Relaxed structures: Hf5Te8

One point defect at a time was put into Hf5Te8: Hf vacancy (site 1 of 3); Hf vacancy (site 3 of 3); B interstitial. The perfect cell has 26 atoms. Its lattice was held, and the atoms relaxed.

A neutral Hf vacancy (site 1 of 3) in Hf5Te8 (C2/m), 26-atom cell, relaxed in r2SCAN:
{"group": "P2/m", "cell": {"a": 9.604, "b": 8.093, "c": 9.674, "beta": 92.68}, "sites": [["Hf", "1h", 0.5, 0.5, 0.5], ["Hf", "2j", 0.5, 0.2564, 0], ["Hf", "2k", 0, 0.2387, 0.5], ["Hf", "2m", 0.2392, 0, 0.2562], ["Hf", "2n", 0.2569, 0.5, 0.2592], ["Te", "2m", 0.2155, 0, 0.5515], ["Te", "2m", 0.2898, 0, 0.9653], ["Te", "2n", 0.2068, 0.5, 0.5567], ["Te", "2n", 0.285, 0.5, 0.96], ["Te", "4o", 0.0395, 0.2532, 0.2064], ["Te", "4o", 0.4697, 0.2413, 0.2965]]}

A neutral Hf vacancy (site 1 of 3) in Hf5Te8 (C2/m), 26-atom cell, relaxed in PBEsol:
{"group": "P2/m", "cell": {"a": 9.454, "b": 7.91, "c": 9.516, "beta": 92.0}, "sites": [["Hf", "1h", 0.5, 0.5, 0.5], ["Hf", "2j", 0.5, 0.2545, 0], ["Hf", "2k", 0, 0.2385, 0.5], ["Hf", "2m", 0.2375, 0, 0.2554], ["Hf", "2n", 0.2545, 0.5, 0.2584], ["Te", "2m", 0.2198, 0, 0.5546], ["Te", "2m", 0.2845, 0, 0.9598], ["Te", "2n", 0.2079, 0.5, 0.5616], ["Te", "2n", 0.2816, 0.5, 0.9562], ["Te", "4o", 0.034, 0.2539, 0.2014], ["Te", "4o", 0.4715, 0.2386, 0.2979]]}

A neutral Hf vacancy (site 3 of 3) in Hf5Te8 (C2/m), 26-atom cell, relaxed in r2SCAN:
25
Lattice="0 8.093 0 -6.5905 0 6.9858 6.7185 0 6.9611" pbc="T T T"
Te -1.55 4.047 2.301
Te -1.608 0 2.383
Hf -3.296 2.131 3.499
Hf -3.296 5.962 3.499
Te 1.75 4.047 4.598
Te 1.622 0 4.703
Te -1.582 1.963 5.793
Te 5.113 2.079 5.794
Te 5.113 6.014 5.794
Te -1.582 6.13 5.793
Hf -3.224 4.047 6.845
Hf 3.465 0 6.94
Hf -0.01 4.047 6.901
Hf -6.475 0 6.998
Hf 3.311 4.047 7.068
Te 1.644 1.964 8.159
Te -4.947 2.057 8.159
Te -4.947 6.036 8.159
Te 1.644 6.129 8.159
Te -1.515 0 9.316
Te -1.607 4.047 9.33
Hf -3.214 1.844 10.436
Hf -3.214 6.249 10.436
Te 1.797 0 11.576
Te 1.652 4.047 11.608

A neutral Hf vacancy (site 3 of 3) in Hf5Te8 (C2/m), 26-atom cell, relaxed in PBEsol:
25
Lattice="0 7.9102 0 -6.5285 0 6.8375 6.6494 0 6.8079" pbc="T T T"
Te -1.464 3.955 2.236
Te -1.534 0 2.362
Hf 3.355 1.815 3.436
Hf 3.355 6.095 3.436
Te 1.671 3.955 4.471
Te 1.555 0 4.619
Te -1.57 1.859 5.668
Te 5.11 2.06 5.684
Te 5.11 5.851 5.684
Te -1.57 6.051 5.668
Hf -3.2 3.955 6.662
Hf -0.039 3.955 6.74
Hf 3.433 0 6.812
Hf -6.393 0 6.853
Hf 3.267 3.955 6.918
Te 1.567 1.896 7.979
Te -4.889 2.018 7.995
Te -4.889 5.892 7.995
Te 1.567 6.014 7.979
Te -1.487 0 9.087
Te -1.561 3.955 9.15
Hf 3.382 2.091 10.182
Hf 3.382 5.82 10.182
Te 1.743 0 11.297
Te 1.577 3.955 11.337

A neutral B interstitial in Hf5Te8 (C2/m), 26-atom cell, relaxed in r2SCAN:
27
Lattice="0 8.093 0 -6.5905 0 6.9858 6.7185 0 6.9611" pbc="T T T"
Te -1.664 8.06 2.23
Te -1.457 4.014 2.291
Hf -3.213 2.15 3.441
Hf -3.213 5.878 3.441
Hf 3.38 1.639 3.652
Hf 3.38 6.388 3.652
Te 1.737 4.014 4.618
Te 1.373 8.06 4.716
Te 5.176 2.247 5.844
Te 5.176 5.78 5.844
Te -1.521 1.919 5.851
Te -1.521 6.109 5.851
Hf 3.439 8.06 6.654
Hf -3.173 4.014 6.967
Hf 0.046 4.014 7.035
Hf 3.256 4.014 7.076
Hf -3.166 8.06 7.396
Te 1.683 1.906 8.202
Te -4.95 1.995 8.229
Te -4.95 6.032 8.229
Te 1.683 6.121 8.202
Te -1.665 4.014 9.428
Te -1.144 8.06 9.464
Te 1.755 4.014 11.65
Te 2.091 8.06 11.713
B -1.507 8.06 11.853
Hf 0.029 8.06 13.688

A neutral B interstitial in Hf5Te8 (C2/m), 26-atom cell, relaxed in PBEsol:
27
Lattice="0 7.9102 0 -6.5285 0 6.8375 6.6494 0 6.8079" pbc="T T T"
Te -1.374 3.923 2.22
Te -1.591 7.878 2.226
Hf -3.181 2.127 3.355
Hf -3.181 5.719 3.355
Hf 3.335 1.623 3.574
Hf 3.335 6.224 3.574
Te 1.673 3.923 4.495
Te 1.329 7.878 4.635
Te -1.494 1.841 5.713
Te 5.192 2.199 5.696
Te 5.192 5.647 5.696
Te -1.494 6.005 5.713
Hf 3.412 7.878 6.564
Hf -3.167 3.923 6.776
Hf 0.029 3.923 6.884
Hf 3.241 3.923 6.91
Hf -3.167 7.878 7.247
Te 1.631 1.842 8.019
Te 1.631 6.004 8.019
Te -4.951 1.986 8.079
Te -4.951 5.86 8.079
Te -1.644 3.923 9.238
Te -1.103 7.878 9.265
Te 1.661 3.923 11.387
Te 2.037 7.878 11.429
B -1.523 7.878 11.567
Hf 0.095 7.878 13.454
